Relaxed point defects in Sr3P2H4 (Pna21)

Each is one defect in a periodic cell, named by the atoms that it adds and removes. Nearby atoms may have rearranged, and its site needn't be the most stable one. Unless it was free, the lattice is the bulk crystal's, which may come from another functional.

One P vacancy (H128P63Sr96, charge +1), relaxed in r2SCAN+rVV10:
287
Lattice="14.1906 -8.8667 0 14.1906 8.8667 0 0 0 22.1894" pbc="T T T"
Sr 10.775 -6.608 0.011
Sr 7.229 -4.479 0.014
Sr 14.321 -4.473 0.008
Sr 10.79 -2.181 0.009
Sr 17.874 -2.18 0.005
Sr 3.655 -2.119 0.003
Sr 0.117 -0.044 0.02
Sr 7.299 -0.048 0.021
Sr 14.331 -0.04 0.006
Sr 21.42 -0.041 0.009
Sr 3.645 2.253 0.02
Sr 10.788 2.263 0.01
Sr 17.874 2.272 0.004
Sr 7.232 4.397 0.013
Sr 14.324 4.39 0.008
Sr 10.774 6.693 0.011
P 6.126 -2.316 1.948
P 6.113 2.055 1.947
H 7.456 2.573 1.929
P 13.234 -6.776 1.984
H 14.581 -6.269 1.975
H 11.026 -4.805 1.977
H 18.138 -4.812 1.972
P 9.679 -4.299 1.985
P 16.784 -4.325 1.972
P 13.231 -2.344 1.986
P 20.322 -2.35 1.984
H 7.481 -1.833 1.974
H 14.577 -1.837 1.976
H 21.67 -1.847 1.973
H 3.954 -0.373 1.999
H 11.026 -0.381 1.965
H 18.131 -0.372 1.97
H 25.22 -0.375 1.977
P 2.604 0.124 1.959
P 9.683 0.132 1.985
P 16.783 0.131 1.979
P 23.872 0.128 1.986
P 13.232 2.092 1.985
P 20.324 2.095 1.983
H 14.581 2.594 1.976
H 21.675 2.592 1.979
H 11.026 4.052 1.981
H 18.127 4.068 1.965
P 9.679 4.556 1.987
P 16.788 4.594 1.963
P 13.234 6.526 1.983
H 14.583 7.026 1.976
Sr 10.799 -6.605 3.961
Sr 7.246 -4.468 3.954
Sr 14.349 -4.478 3.962
Sr 3.71 -2.177 3.966
Sr 10.803 -2.172 3.965
Sr 17.893 -2.174 3.955
Sr 0.158 -0.043 3.96
Sr 7.253 -0.041 3.964
Sr 14.35 -0.043 3.958
Sr 21.442 -0.043 3.959
Sr 3.703 2.259 3.962
Sr 10.804 2.263 3.966
Sr 17.896 2.267 3.955
Sr 7.249 4.382 3.956
Sr 14.351 4.393 3.957
Sr 10.8 6.697 3.961
H 15.485 -6.673 4.789
H 11.933 -4.417 4.791
H 19.029 -4.43 4.784
H 8.375 -2.228 4.784
H 15.483 -2.236 4.79
H 22.571 -2.239 4.788
H 4.832 0.017 4.79
H 11.932 0.017 4.791
H 19.025 0.017 4.787
H 26.126 0.017 4.791
H 8.375 2.197 4.783
H 15.485 2.208 4.789
H 22.571 2.21 4.787
H 11.934 4.451 4.79
H 19.027 4.461 4.786
H 15.488 6.643 4.788
H 10.834 -6.636 6.457
H 14.385 -4.451 6.456
H 7.287 -4.445 6.451
H 3.742 -2.202 6.46
H 10.833 -2.206 6.457
H 17.933 -2.204 6.45
H 0.191 -0.012 6.455
H 7.284 -0.012 6.457
H 14.385 -0.012 6.457
H 21.478 -0.013 6.453
H 3.739 2.228 6.457
H 10.833 2.233 6.457
H 17.933 2.233 6.451
H 7.289 4.421 6.452
H 14.385 4.426 6.453
H 10.834 6.662 6.456
Sr 15.495 -6.664 7.298
Sr 11.95 -4.419 7.299
Sr 19.041 -4.42 7.294
Sr 8.397 -2.229 7.296
Sr 15.495 -2.233 7.299
Sr 22.59 -2.23 7.298
Sr 4.853 0.015 7.3
Sr 11.946 0.015 7.299
Sr 19.043 0.015 7.297
Sr 26.135 0.015 7.297
Sr 8.397 2.201 7.297
Sr 15.496 2.206 7.298
Sr 22.589 2.202 7.296
Sr 11.95 4.449 7.298
Sr 19.042 4.449 7.297
Sr 15.496 6.636 7.298
P 13 -6.628 9.193
P 9.45 -4.456 9.191
P 16.548 -4.457 9.193
P 5.903 -2.193 9.192
P 12.999 -2.193 9.194
P 20.093 -2.195 9.191
P 2.357 -0.023 9.192
P 9.451 -0.023 9.192
P 16.547 -0.023 9.193
P 23.641 -0.023 9.191
P 5.903 2.241 9.192
P 12.999 2.24 9.193
P 20.093 2.242 9.191
P 9.45 4.409 9.191
P 16.548 4.411 9.193
P 13 6.675 9.193
H 14.361 -6.618 9.658
H 10.811 -4.466 9.657
H 17.909 -4.467 9.658
H 7.263 -2.184 9.658
H 14.36 -2.185 9.659
H 21.454 -2.185 9.656
H 3.717 -0.033 9.658
H 10.811 -0.033 9.659
H 17.908 -0.032 9.657
H 25.002 -0.033 9.656
H 14.36 2.25 9.659
H 21.454 2.25 9.656
H 7.263 2.25 9.658
H 10.811 4.401 9.656
H 17.908 4.402 9.658
H 14.361 6.683 9.658
Sr 17.598 -6.691 11.103
Sr 14.053 -4.394 11.104
Sr 21.146 -4.393 11.103
Sr 10.503 -2.258 11.103
Sr 17.6 -2.259 11.105
Sr 24.694 -2.257 11.101
Sr 6.956 0.041 11.099
Sr 14.053 0.041 11.107
Sr 21.146 0.041 11.101
Sr 28.244 0.041 11.106
Sr 10.503 2.177 11.103
Sr 17.601 2.177 11.105
Sr 24.695 2.175 11.101
Sr 14.052 4.476 11.104
Sr 21.146 4.475 11.103
Sr 17.599 6.609 11.104
H 13.806 -7.028 13.083
P 15.154 -6.523 13.096
P 11.6 -4.563 13.089
P 18.694 -4.572 13.098
H 10.252 -4.061 13.075
H 17.348 -4.063 13.082
H 6.702 -2.593 13.078
H 13.8 -2.593 13.079
H 20.891 -2.59 13.075
P 8.049 -2.086 13.092
P 15.149 -2.093 13.095
P 22.24 -2.089 13.089
P 4.502 -0.127 13.096
P 11.595 -0.127 13.094
P 18.696 -0.129 13.092
P 25.792 -0.128 13.092
H 3.154 0.377 13.081
H 10.247 0.377 13.077
H 17.347 0.373 13.079
H 24.444 0.374 13.077
H 6.698 1.842 13.074
H 13.802 1.846 13.082
H 20.894 1.84 13.077
P 8.048 2.34 13.092
P 15.151 2.349 13.095
P 22.242 2.343 13.087
P 11.599 4.307 13.09
P 18.692 4.313 13.097
H 10.252 4.812 13.076
H 17.344 4.816 13.087
H 13.805 6.279 13.083
P 15.154 6.781 13.095
Sr 21.132 -4.383 15.047
Sr 6.926 0.047 15.048
Sr 21.13 4.477 15.047
Sr 17.583 -6.714 15.068
Sr 14.028 -4.391 15.054
Sr 10.484 -2.269 15.051
Sr 17.583 -2.266 15.054
Sr 24.67 -2.263 15.053
Sr 14.031 0.047 15.052
Sr 21.125 0.047 15.055
Sr 28.223 0.046 15.057
Sr 10.483 2.174 15.052
Sr 17.584 2.169 15.054
Sr 24.672 2.17 15.052
Sr 14.027 4.485 15.054
Sr 17.583 6.62 15.067
H 12.896 -6.644 15.904
H 16.464 -4.491 15.921
H 9.344 -4.45 15.902
H 5.812 -2.208 15.911
H 12.894 -2.204 15.9
H 19.997 -2.213 15.908
H 2.241 -0.015 15.937
H 9.315 -0.013 15.916
H 16.449 -0.017 15.902
H 23.541 -0.016 15.898
H 5.811 2.239 15.912
H 12.894 2.234 15.901
H 19.998 2.245 15.907
H 9.345 4.418 15.903
H 16.458 4.457 15.921
H 12.896 6.676 15.903
H 21.086 -4.458 17.57
H 14.003 -4.421 17.568
H 10.435 -2.222 17.568
H 17.542 -2.247 17.573
H 24.636 -2.232 17.57
H 3.423 -2.129 17.638
H 6.798 0.013 17.603
H 13.993 0.014 17.567
H 21.08 0.014 17.572
H 28.206 0.013 17.587
H 3.429 2.095 17.646
H 10.433 2.195 17.57
H 17.542 2.22 17.572
H 24.637 2.206 17.57
H 14 4.447 17.569
H 21.086 4.482 17.57
Sr 12.881 -6.629 18.389
Sr 16.427 -4.451 18.393
Sr 9.341 -4.449 18.386
Sr 5.826 -2.205 18.378
Sr 12.883 -2.203 18.382
Sr 19.978 -2.212 18.394
Sr 2.226 -0.016 18.428
Sr 9.341 -0.015 18.391
Sr 16.434 -0.014 18.383
Sr 23.52 -0.014 18.389
Sr 5.825 2.229 18.379
Sr 12.882 2.232 18.383
Sr 19.977 2.243 18.396
Sr 9.341 4.418 18.388
Sr 16.426 4.422 18.394
Sr 12.878 6.658 18.388
P 15.403 -6.673 20.284
P 18.925 -4.481 20.285
P 11.831 -4.408 20.283
P 8.26 -2.223 20.285
P 15.383 -2.242 20.279
P 22.471 -2.247 20.285
P 11.825 0.024 20.282
P 18.923 0.024 20.284
P 26.027 0.023 20.282
P 8.253 2.172 20.288
P 15.382 2.195 20.278
P 22.471 2.201 20.285
P 11.831 4.455 20.285
P 18.92 4.531 20.29
P 15.397 6.628 20.282
H 4.657 -0.02 20.37
H 17.565 -4.419 20.748
H 14.024 -2.259 20.75
H 14.023 2.193 20.749
H 14.05 -6.738 20.765
H 10.473 -4.408 20.756
H 6.907 -2.261 20.778
H 21.113 -2.249 20.758
H 10.469 0.032 20.76
H 17.565 0.035 20.756
H 24.668 0.035 20.752
H 6.9 2.194 20.781
H 21.113 2.185 20.758
H 10.472 4.474 20.758
H 17.561 4.501 20.757
H 14.042 6.668 20.76

One interstitial H atom (H129P64Sr96, charge -1), relaxed in r2SCAN+rVV10:
289
Lattice="14.1906 -8.8667 0 14.1906 8.8667 0 0 0 22.1894" pbc="T T T"
Sr 10.78 -6.608 0.008
Sr 3.681 -2.181 0.009
Sr 10.772 -2.175 0.001
Sr 7.234 -0.04 0.008
Sr 14.333 -0.039 0.008
Sr 21.424 -0.041 0.007
Sr 3.681 2.259 0.009
Sr 10.772 2.258 0.001
Sr 10.781 6.69 0.008
P 13.23 -6.781 1.992
H 14.575 -6.271 1.98
H 11.032 -4.81 1.98
H 18.122 -4.809 1.982
P 9.685 -4.305 1.995
P 16.777 -4.299 1.995
P 6.135 -2.349 2.004
P 13.232 -2.348 1.988
P 20.329 -2.347 1.99
H 7.482 -1.843 1.985
H 14.579 -1.843 1.973
H 21.676 -1.842 1.976
H 3.929 -0.372 1.982
H 11.034 -0.379 1.979
H 18.128 -0.386 1.966
H 25.221 -0.378 1.981
P 2.581 0.13 2.006
P 9.688 0.129 1.997
P 16.786 0.131 1.985
P 23.875 0.13 1.997
P 6.139 2.09 2.003
P 13.231 2.089 1.99
P 20.327 2.088 1.992
H 7.484 2.601 1.989
H 14.576 2.602 1.969
H 21.671 2.602 1.97
H 11.029 4.055 1.977
H 18.125 4.056 1.98
P 9.683 4.563 1.993
P 16.776 4.558 1.997
P 13.23 6.521 1.993
H 14.574 7.034 1.977
Sr 10.801 -6.603 3.962
Sr 7.254 -4.483 3.96
Sr 14.347 -4.479 3.958
Sr 3.704 -2.169 3.961
Sr 10.804 -2.171 3.958
Sr 17.899 -2.167 3.957
Sr 0.155 -0.048 3.959
Sr 7.252 -0.049 3.962
Sr 14.352 -0.047 3.955
Sr 21.444 -0.048 3.96
Sr 3.706 2.264 3.962
Sr 10.804 2.265 3.958
Sr 17.898 2.261 3.957
Sr 7.253 4.387 3.96
Sr 14.347 4.384 3.958
Sr 10.801 6.696 3.961
H 15.478 -6.662 4.804
H 11.934 -4.418 4.805
H 19.03 -4.41 4.804
H 8.394 -2.236 4.805
H 15.484 -2.23 4.804
H 22.578 -2.23 4.806
H 4.84 0.015 4.808
H 11.941 0.015 4.804
H 19.033 0.016 4.805
H 26.119 0.016 4.805
H 8.394 2.203 4.805
H 15.483 2.196 4.803
H 22.579 2.195 4.806
H 19.03 4.442 4.805
H 11.933 4.451 4.805
H 15.476 6.629 4.804
H 10.835 -6.635 6.469
H 7.291 -4.452 6.466
H 14.381 -4.443 6.466
H 3.737 -2.209 6.466
H 10.841 -2.205 6.466
H 17.933 -2.199 6.465
H 0.187 -0.014 6.465
H 7.294 -0.015 6.467
H 14.387 -0.016 6.465
H 21.479 -0.014 6.469
H 3.738 2.234 6.466
H 10.842 2.23 6.466
H 17.932 2.224 6.466
H 7.291 4.423 6.466
H 14.38 4.414 6.465
H 10.835 6.662 6.468
Sr 15.494 -6.666 7.302
Sr 11.947 -4.418 7.304
Sr 19.044 -4.419 7.302
Sr 8.399 -2.233 7.302
Sr 15.496 -2.232 7.303
Sr 22.589 -2.234 7.304
Sr 4.852 0.014 7.303
Sr 11.951 0.014 7.302
Sr 19.043 0.014 7.305
Sr 26.137 0.015 7.304
Sr 8.4 2.201 7.302
Sr 15.495 2.197 7.302
Sr 22.589 2.202 7.305
Sr 11.947 4.447 7.303
Sr 19.044 4.447 7.302
Sr 15.492 6.634 7.301
P 12.997 -6.627 9.196
P 9.45 -4.458 9.198
P 16.545 -4.457 9.192
P 5.905 -2.194 9.19
P 13 -2.194 9.197
P 20.094 -2.195 9.199
P 2.352 -0.026 9.188
P 9.457 -0.026 9.191
P 16.549 -0.028 9.199
P 23.641 -0.026 9.194
P 5.905 2.24 9.188
P 13 2.24 9.196
P 20.094 2.242 9.199
P 9.45 4.407 9.196
P 16.543 4.404 9.188
P 12.996 6.674 9.195
H 14.357 -6.62 9.663
H 10.81 -4.465 9.666
H 17.904 -4.474 9.661
H 7.263 -2.183 9.662
H 14.359 -2.19 9.666
H 21.452 -2.194 9.669
H 3.708 -0.038 9.664
H 10.816 -0.036 9.662
H 17.907 -0.037 9.671
H 24.999 -0.036 9.666
H 7.263 2.25 9.659
H 14.359 2.255 9.665
H 21.452 2.259 9.67
H 10.809 4.395 9.664
H 17.902 4.399 9.658
H 14.355 6.687 9.664
Sr 17.6 -6.696 11.121
Sr 14.055 -4.397 11.117
Sr 21.138 -4.402 11.121
Sr 10.5 -2.259 11.117
Sr 17.602 -2.271 11.12
Sr 24.691 -2.265 11.11
Sr 6.966 0.047 11.123
Sr 14.053 0.041 11.109
Sr 21.145 0.041 11.11
Sr 28.248 0.044 11.118
Sr 10.502 2.17 11.115
Sr 17.598 2.178 11.115
Sr 24.693 2.174 11.111
Sr 14.053 4.481 11.114
Sr 21.144 4.487 11.123
Sr 17.595 6.595 11.116
P 4.511 -0.126 13.019
H 3.148 0.336 13.043
H 13.815 -7.032 13.076
P 15.162 -6.522 13.096
P 11.601 -4.561 13.087
P 18.685 -4.586 13.108
H 10.254 -4.054 13.085
H 17.338 -4.083 13.083
H 6.71 -2.602 13.088
H 13.803 -2.596 13.086
H 20.898 -2.604 13.086
P 8.048 -2.075 13.101
P 15.148 -2.087 13.086
P 22.242 -2.087 13.086
P 11.606 -0.13 13.084
P 18.692 -0.128 13.089
P 25.769 -0.128 13.081
H 10.255 0.366 13.082
H 17.346 0.377 13.088
H 24.42 0.372 13.071
H 6.727 1.805 13.108
H 13.798 1.84 13.081
H 20.889 1.845 13.081
P 8.06 2.342 13.084
P 15.145 2.344 13.086
P 22.242 2.336 13.083
P 11.602 4.301 13.089
P 18.694 4.314 13.091
H 10.254 4.804 13.08
H 17.372 4.875 13.149
H 13.797 6.288 13.079
P 15.151 6.778 13.089
Sr 14.044 -4.399 15.06
Sr 21.126 -4.398 15.063
Sr 10.47 -2.25 15.06
Sr 17.582 -2.282 15.059
Sr 24.67 -2.272 15.06
Sr 3.436 -2.113 15.142
Sr 14.032 0.045 15.056
Sr 21.119 0.04 15.061
Sr 28.182 0.046 15.053
Sr 3.457 2.023 15.131
Sr 10.469 2.161 15.058
Sr 17.577 2.191 15.059
Sr 24.669 2.18 15.059
Sr 14.05 4.495 15.054
Sr 21.125 4.47 15.061
Sr 6.81 0.017 15.161
H 2.087 -0.02 15.85
H 12.88 -6.626 15.896
H 9.36 -4.453 15.895
H 16.433 -4.424 15.902
H 5.856 -2.303 15.868
H 12.903 -2.198 15.894
H 19.998 -2.196 15.897
H 9.362 -0.023 15.892
H 16.445 -0.011 15.895
H 23.539 -0.016 15.898
H 12.904 2.229 15.893
H 19.993 2.219 15.898
H 5.88 2.325 15.864
H 9.358 4.417 15.898
H 16.455 4.426 15.894
H 12.884 6.66 15.894
H 4.582 0.009 16.705
H 17.478 -6.577 17.591
H 13.987 -4.419 17.565
H 21.097 -4.418 17.568
H 10.471 -2.238 17.56
H 17.551 -2.218 17.565
H 24.638 -2.228 17.564
H 7.067 0.006 17.616
H 14 0.013 17.561
H 21.096 0.012 17.566
H 28.165 0.015 17.563
H 10.471 2.207 17.561
H 17.546 2.2 17.564
H 24.636 2.201 17.564
H 13.995 4.448 17.558
H 21.099 4.441 17.565
H 17.48 6.566 17.602
Sr 5.727 -2.074 18.318
Sr 2.352 -0.006 18.303
Sr 5.729 2.099 18.312
Sr 12.897 -6.642 18.391
Sr 9.326 -4.435 18.392
Sr 16.434 -4.444 18.387
Sr 12.889 -2.208 18.39
Sr 19.984 -2.22 18.392
Sr 9.369 -0.016 18.395
Sr 16.441 -0.013 18.389
Sr 23.528 -0.015 18.395
Sr 12.889 2.238 18.388
Sr 19.983 2.247 18.392
Sr 9.325 4.404 18.392
Sr 16.435 4.422 18.389
Sr 12.899 6.673 18.391
P 15.387 -6.678 20.278
P 11.832 -4.411 20.288
P 18.937 -4.439 20.272
P 8.28 -2.234 20.286
P 15.381 -2.235 20.288
P 22.48 -2.241 20.292
P 11.849 0.024 20.296
P 18.933 0.023 20.286
P 26.02 0.025 20.292
P 8.281 2.185 20.285
P 15.382 2.193 20.287
P 22.478 2.194 20.293
P 11.833 4.459 20.287
P 18.938 4.482 20.273
P 15.387 6.638 20.278
P 4.733 0.025 20.367
H 17.577 -4.413 20.742
H 6.905 -2.242 20.705
H 6.906 2.182 20.705
H 10.471 4.469 20.749
H 17.577 4.473 20.743
H 14.028 -6.696 20.752
H 10.47 -4.402 20.751
H 21.118 -2.252 20.756
H 14.021 -2.244 20.756
H 3.353 0.03 20.767
H 10.485 0.034 20.752
H 17.574 0.032 20.756
H 24.661 0.034 20.761
H 14.022 2.182 20.755
H 21.117 2.187 20.757
H 14.029 6.636 20.754
Sr 7.229 -4.459 22.185
Sr 14.33 -4.481 22.186
Sr 17.883 -2.19 22.182
Sr 0.15 -0.037 22.18
Sr 17.882 2.269 22.185
Sr 7.228 4.378 22.185
Sr 14.331 4.404 22.185

One H vacancy (H127P64Sr96, charge -1), relaxed in r2SCAN+rVV10:
287
Lattice="14.1906 -8.8667 0 14.1906 8.8667 0 0 0 22.1894" pbc="T T T"
Sr 10.776 -6.604 -0.002
Sr 14.33 -4.469 0.01
Sr 10.775 -2.167 0.003
Sr 14.333 -0.042 0
Sr 10.779 2.251 0
Sr 14.329 4.39 0.007
Sr 10.776 6.685 -0.002
H 18.1 -4.856 1.923
H 7.456 -1.81 1.941
P 13.218 -6.778 1.994
H 14.57 -6.284 1.975
H 11.031 -4.809 1.977
P 9.683 -4.305 1.988
P 16.773 -4.305 1.985
P 6.122 -2.347 1.977
P 13.233 -2.339 1.992
P 20.33 -2.344 1.983
H 14.585 -1.844 1.977
H 21.677 -1.84 1.971
H 3.9 -0.37 1.978
H 11.029 -0.361 1.975
H 18.127 -0.381 1.966
H 25.218 -0.377 1.974
P 2.553 0.132 2.024
P 9.674 0.125 1.972
P 16.782 0.128 1.982
P 23.871 0.129 1.987
P 6.129 2.092 1.977
P 13.235 2.084 1.99
P 20.327 2.087 1.983
H 7.489 2.562 1.973
H 14.582 2.591 1.98
H 21.671 2.6 1.966
H 11.03 4.058 1.973
H 18.128 4.076 1.968
P 9.682 4.561 1.988
P 16.777 4.568 1.976
P 13.218 6.518 1.993
H 14.563 7.031 1.975
Sr 7.248 -4.472 3.941
Sr 14.348 -4.483 3.947
Sr 3.696 -2.163 3.933
Sr 10.794 -2.163 3.943
Sr 17.898 -2.175 3.943
Sr 7.242 -0.05 3.921
Sr 14.351 -0.048 3.948
Sr 21.441 -0.047 3.947
Sr 3.701 2.269 3.936
Sr 10.793 2.256 3.942
Sr 17.894 2.272 3.94
Sr 7.247 4.377 3.939
Sr 14.351 4.389 3.948
Sr 10.795 6.695 3.95
Sr 10.795 -6.601 3.95
Sr 0.145 -0.048 3.955
H 15.473 -6.66 4.804
H 11.931 -4.415 4.797
H 19.031 -4.414 4.797
H 8.385 -2.233 4.793
H 15.484 -2.23 4.795
H 22.573 -2.233 4.797
H 4.84 0.016 4.795
H 11.936 0.016 4.794
H 19.027 0.017 4.794
H 26.112 0.016 4.801
H 8.385 2.201 4.793
H 15.482 2.198 4.795
H 22.573 2.202 4.796
H 11.932 4.445 4.797
H 19.029 4.448 4.794
H 15.47 6.628 4.803
H 7.287 -0.014 6.449
H 10.832 -6.635 6.463
H 7.285 -4.444 6.458
H 14.381 -4.443 6.462
H 3.737 -2.203 6.455
H 10.833 -2.2 6.458
H 17.93 -2.204 6.459
H 0.185 -0.014 6.466
H 14.384 -0.014 6.46
H 21.478 -0.013 6.461
H 3.739 2.231 6.456
H 10.832 2.227 6.458
H 17.929 2.231 6.456
H 7.286 4.416 6.458
H 14.382 4.416 6.462
H 10.832 6.662 6.463
Sr 15.493 -6.664 7.288
Sr 11.946 -4.417 7.287
Sr 19.04 -4.419 7.286
Sr 8.397 -2.228 7.283
Sr 15.495 -2.233 7.286
Sr 22.587 -2.233 7.287
Sr 4.852 0.015 7.28
Sr 11.946 0.015 7.285
Sr 19.042 0.015 7.286
Sr 26.131 0.015 7.291
Sr 8.397 2.198 7.283
Sr 15.495 2.202 7.286
Sr 22.587 2.203 7.287
Sr 11.946 4.447 7.286
Sr 19.039 4.45 7.284
Sr 15.493 6.634 7.289
P 12.995 -6.626 9.188
P 9.45 -4.457 9.184
P 16.546 -4.457 9.188
P 5.902 -2.194 9.184
P 12.999 -2.193 9.183
P 20.094 -2.192 9.187
P 2.354 -0.024 9.186
P 9.451 -0.024 9.183
P 16.547 -0.024 9.184
P 23.638 -0.024 9.189
P 5.903 2.241 9.185
P 12.999 2.24 9.183
P 20.093 2.24 9.186
P 9.45 4.41 9.185
P 16.546 4.408 9.187
P 12.995 6.674 9.187
H 10.81 -4.47 9.649
H 7.263 -2.186 9.65
H 14.359 -2.185 9.649
H 10.812 -0.034 9.65
H 17.907 -0.034 9.65
H 14.359 2.252 9.649
H 14.356 -6.619 9.653
H 17.906 -4.469 9.653
H 21.454 -2.182 9.652
H 3.714 -0.034 9.651
H 24.998 -0.033 9.655
H 21.454 2.249 9.651
H 7.264 2.251 9.651
H 10.811 4.403 9.65
H 17.906 4.401 9.652
H 14.355 6.686 9.653
Sr 17.601 -6.695 11.105
Sr 14.051 -4.392 11.1
Sr 21.146 -4.39 11.103
Sr 10.504 -2.26 11.095
Sr 17.599 -2.26 11.101
Sr 24.692 -2.259 11.102
Sr 6.956 0.042 11.098
Sr 14.052 0.043 11.096
Sr 21.145 0.043 11.103
Sr 28.242 0.042 11.105
Sr 10.504 2.174 11.096
Sr 17.599 2.175 11.101
Sr 24.691 2.174 11.101
Sr 14.051 4.477 11.099
Sr 21.147 4.476 11.103
Sr 17.6 6.608 11.105
H 13.802 -7.031 13.077
P 15.148 -6.523 13.082
P 11.601 -4.563 13.075
P 18.694 -4.563 13.083
H 10.254 -4.056 13.068
H 17.346 -4.06 13.073
H 6.71 -2.591 13.07
H 13.801 -2.594 13.07
H 20.897 -2.603 13.081
P 8.059 -2.092 13.073
P 15.148 -2.087 13.075
P 22.241 -2.089 13.082
P 4.508 -0.13 13.076
P 11.607 -0.129 13.069
P 18.693 -0.129 13.078
P 25.791 -0.128 13.082
H 3.162 0.378 13.072
H 10.259 0.375 13.068
H 17.347 0.38 13.073
H 24.443 0.377 13.073
H 6.711 1.84 13.07
H 13.8 1.838 13.068
H 20.894 1.838 13.073
P 8.058 2.347 13.075
P 15.146 2.344 13.076
P 22.239 2.347 13.084
P 11.601 4.305 13.074
P 18.697 4.305 13.082
H 10.253 4.807 13.07
H 17.353 4.818 13.081
H 13.798 6.276 13.071
P 15.147 6.778 13.083
Sr 10.49 -2.261 15.049
Sr 24.672 -2.262 15.05
Sr 14.032 0.044 15.049
Sr 10.491 2.173 15.049
Sr 24.672 2.172 15.05
Sr 17.581 -6.703 15.075
Sr 14.03 -4.39 15.053
Sr 21.119 -4.404 15.069
Sr 17.577 -2.263 15.054
Sr 6.948 0.043 15.052
Sr 21.12 0.044 15.054
Sr 28.231 0.045 15.071
Sr 17.576 2.174 15.054
Sr 14.031 4.479 15.052
Sr 21.121 4.49 15.068
Sr 17.579 6.615 15.076
H 12.892 -6.629 15.88
H 9.36 -4.449 15.879
H 16.437 -4.435 15.884
H 5.804 -2.184 15.894
H 12.907 -2.198 15.882
H 19.99 -2.201 15.886
H 2.262 -0.018 15.909
H 9.396 -0.019 15.868
H 16.443 -0.016 15.885
H 23.537 -0.015 15.884
H 5.803 2.214 15.894
H 12.906 2.23 15.882
H 19.989 2.227 15.886
H 9.358 4.417 15.879
H 16.44 4.405 15.884
H 12.891 6.66 15.881
H 13.991 -4.419 17.547
H 10.471 -2.237 17.542
H 24.633 -2.223 17.545
H 6.999 0.013 17.499
H 14.001 0.014 17.546
H 10.471 2.21 17.541
H 24.633 2.196 17.544
H 13.992 4.445 17.546
H 17.523 -6.637 17.552
H 21.102 -4.412 17.556
H 17.541 -2.225 17.55
H 21.088 0.01 17.55
H 28.155 0.014 17.558
H 17.539 2.197 17.551
H 21.105 4.433 17.556
H 17.523 6.61 17.555
Sr 12.88 -6.642 18.385
Sr 16.438 -4.461 18.396
Sr 9.336 -4.449 18.383
Sr 12.89 -2.207 18.387
Sr 19.976 -2.217 18.392
Sr 5.777 -2.112 18.442
Sr 9.351 -0.015 18.382
Sr 16.436 -0.015 18.389
Sr 23.521 -0.015 18.387
Sr 5.778 2.133 18.443
Sr 12.89 2.236 18.386
Sr 19.976 2.241 18.39
Sr 9.334 4.42 18.382
Sr 16.438 4.431 18.397
Sr 12.881 6.671 18.385
Sr 2.28 -0.014 18.488
P 15.326 -6.662 20.293
P 11.833 -4.41 20.282
P 18.927 -4.414 20.28
P 8.331 -2.265 20.281
P 15.382 -2.238 20.279
P 22.474 -2.238 20.281
P 4.697 0.014 20.272
P 11.851 0.023 20.278
P 18.928 0.021 20.279
P 26.002 0.023 20.282
P 8.335 2.221 20.279
P 15.381 2.192 20.28
P 22.474 2.19 20.281
P 11.832 4.458 20.28
P 18.93 4.451 20.275
P 15.326 6.615 20.293
H 13.961 -6.606 20.745
H 10.47 -4.379 20.74
H 21.114 -2.258 20.748
H 6.965 -2.237 20.726
H 14.022 -2.248 20.747
H 10.488 0.034 20.737
H 6.968 2.168 20.724
H 14.021 2.181 20.748
H 21.113 2.191 20.746
H 10.469 4.444 20.738
H 13.963 6.549 20.747
H 17.577 -4.437 20.774
H 17.571 0.03 20.755
H 24.642 0.032 20.751
H 17.58 4.491 20.771
Sr 3.667 -2.093 22.128
Sr 7.158 -0.036 22.091
Sr 3.675 2.149 22.116
Sr 7.225 -4.459 22.181
Sr 17.878 -2.193 22.184
Sr 0.131 -0.036 22.181
Sr 21.421 -0.042 22.186
Sr 17.876 2.27 22.185
Sr 7.221 4.374 22.185
